Relaxed structures from a DFT study of O at the Σ17 (530)[001] symmetric tilt grain boundary in bcc Mo

They can include metastable forms and reference structures, such as a clean host or a free molecule. Learned potentials proposed many of the starting structures, and made any amorphous part.

A slab (Mo144O), relaxed in r2SCAN with the first 24 atoms held:
145
Lattice="9.4523 0 0 4.7262 9.186 0 0 0 38.2" pbc="T T F"
Mo 6.023 6.921 17.161
Mo 9.173 6.921 17.161
Mo 12.324 6.921 17.161
Mo 4.504 4.785 17.497
Mo 7.655 4.785 17.497
Mo 10.805 4.785 17.497
Mo 2.467 2.535 18.453
Mo 5.617 2.535 18.453
Mo 8.768 2.535 18.453
Mo 0.922 0.34 18.576
Mo 4.073 0.34 18.576
Mo 7.224 0.34 18.576
Mo 3.309 4.919 19.626
Mo 6.46 4.919 19.626
Mo 9.611 4.919 19.626
Mo 4.865 7.111 19.786
Mo 8.016 7.111 19.786
Mo 11.166 7.111 19.786
Mo 2.136 0.156 20.697
Mo 5.287 0.156 20.697
Mo 8.438 0.156 20.697
Mo 3.657 2.296 21.05
Mo 6.808 2.296 21.05
Mo 9.958 2.296 21.05
Mo 4.351 4.058 6.492
Mo 7.501 4.058 6.492
Mo 10.652 4.058 6.492
Mo 2.77 2.101 6.912
Mo 5.921 2.101 6.912
Mo 9.072 2.101 6.912
Mo 5.919 9.107 7.47
Mo 9.07 9.107 7.47
Mo 12.221 9.107 7.47
Mo 4.342 6.979 7.934
Mo 7.493 6.979 7.934
Mo 10.644 6.979 7.934
Mo 2.769 4.778 8.415
Mo 5.92 4.778 8.415
Mo 9.071 4.778 8.415
Mo 4.346 2.586 9.036
Mo 7.497 2.586 9.036
Mo 10.647 2.586 9.036
Mo 2.767 0.433 9.539
Mo 5.918 0.433 9.539
Mo 9.069 0.433 9.539
Mo 5.92 7.447 10.055
Mo 9.07 7.447 10.055
Mo 12.221 7.447 10.055
Mo 4.348 5.302 10.603
Mo 7.499 5.302 10.603
Mo 10.649 5.302 10.602
Mo 2.768 3.144 11.17
Mo 5.919 3.144 11.17
Mo 9.07 3.144 11.17
Mo 1.193 0.974 11.714
Mo 4.344 0.974 11.714
Mo 7.494 0.974 11.714
Mo 4.344 8.009 12.229
Mo 7.495 8.009 12.229
Mo 10.646 8.009 12.229
Mo 5.924 5.856 12.776
Mo 9.075 5.856 12.776
Mo 12.225 5.857 12.776
Mo 4.347 3.685 13.319
Mo 7.497 3.685 13.319
Mo 10.648 3.685 13.318
Mo 2.764 1.529 13.871
Mo 5.915 1.529 13.871
Mo 9.066 1.529 13.871
Mo 5.917 8.548 14.402
Mo 9.068 8.548 14.402
Mo 12.219 8.548 14.402
Mo 4.372 6.406 14.927
Mo 7.522 6.406 14.927
Mo 10.673 6.406 14.928
Mo 2.801 4.208 15.452
Mo 5.952 4.208 15.452
Mo 9.102 4.208 15.453
Mo 1.13 2.083 16.061
Mo 4.281 2.083 16.061
Mo 7.432 2.083 16.062
Mo 7.426 9.075 16.515
Mo 10.576 9.075 16.515
Mo 13.727 9.074 16.515
Mo 5.075 4.441 21.681
Mo 8.224 4.441 21.682
Mo 11.375 4.441 21.681
Mo 3.505 6.639 22.148
Mo 6.656 6.642 22.146
Mo 9.806 6.638 22.147
Mo 5.166 8.764 22.747
Mo 8.317 8.765 22.748
Mo 11.468 8.763 22.744
Mo 2.013 1.772 23.275
Mo 5.163 1.774 23.279
Mo 8.316 1.774 23.28
Mo 3.562 3.916 23.802
Mo 6.714 3.919 23.794
Mo 9.866 3.916 23.803
Mo 5.137 6.08 24.332
Mo 8.287 6.08 24.332
Mo 11.438 6.081 24.333
Mo 6.719 8.245 24.894
Mo 9.869 8.235 24.881
Mo 13.021 8.235 24.882
Mo 3.568 1.224 25.427
Mo 6.72 1.226 25.425
Mo 9.872 1.225 25.427
Mo 1.99 3.374 25.973
Mo 5.14 3.38 25.977
Mo 8.293 3.38 25.975
Mo 3.563 5.525 26.489
Mo 6.715 5.532 26.498
Mo 9.867 5.527 26.491
Mo 5.14 7.699 27.031
Mo 8.29 7.699 27.032
Mo 11.441 7.688 27.036
Mo 1.994 0.699 27.626
Mo 5.154 0.663 27.575
Mo 8.287 0.664 27.575
Mo 3.573 2.819 28.149
Mo 9.862 2.817 28.15
Mo 6.718 2.813 28.154
Mo 11.442 4.949 28.68
Mo 5.14 4.997 28.667
Mo 8.292 4.997 28.665
Mo 9.876 7.136 29.16
Mo 13.016 7.133 29.161
Mo 6.72 7.153 29.192
Mo 0.395 0.132 29.741
Mo 3.591 0.135 29.74
Mo 6.719 0.149 29.784
Mo 5.14 2.353 30.225
Mo 8.295 2.357 30.225
Mo 1.995 2.298 30.592
Mo 3.572 4.492 30.74
Mo 6.719 4.506 30.729
Mo 9.863 4.492 30.742
Mo 5.143 6.644 31.291
Mo 8.299 6.646 31.288
Mo 11.447 6.681 31.283
Mo 9.878 8.613 31.7
Mo 13.023 8.605 31.703
Mo 6.721 8.829 31.727
O 2 1.447 32.326
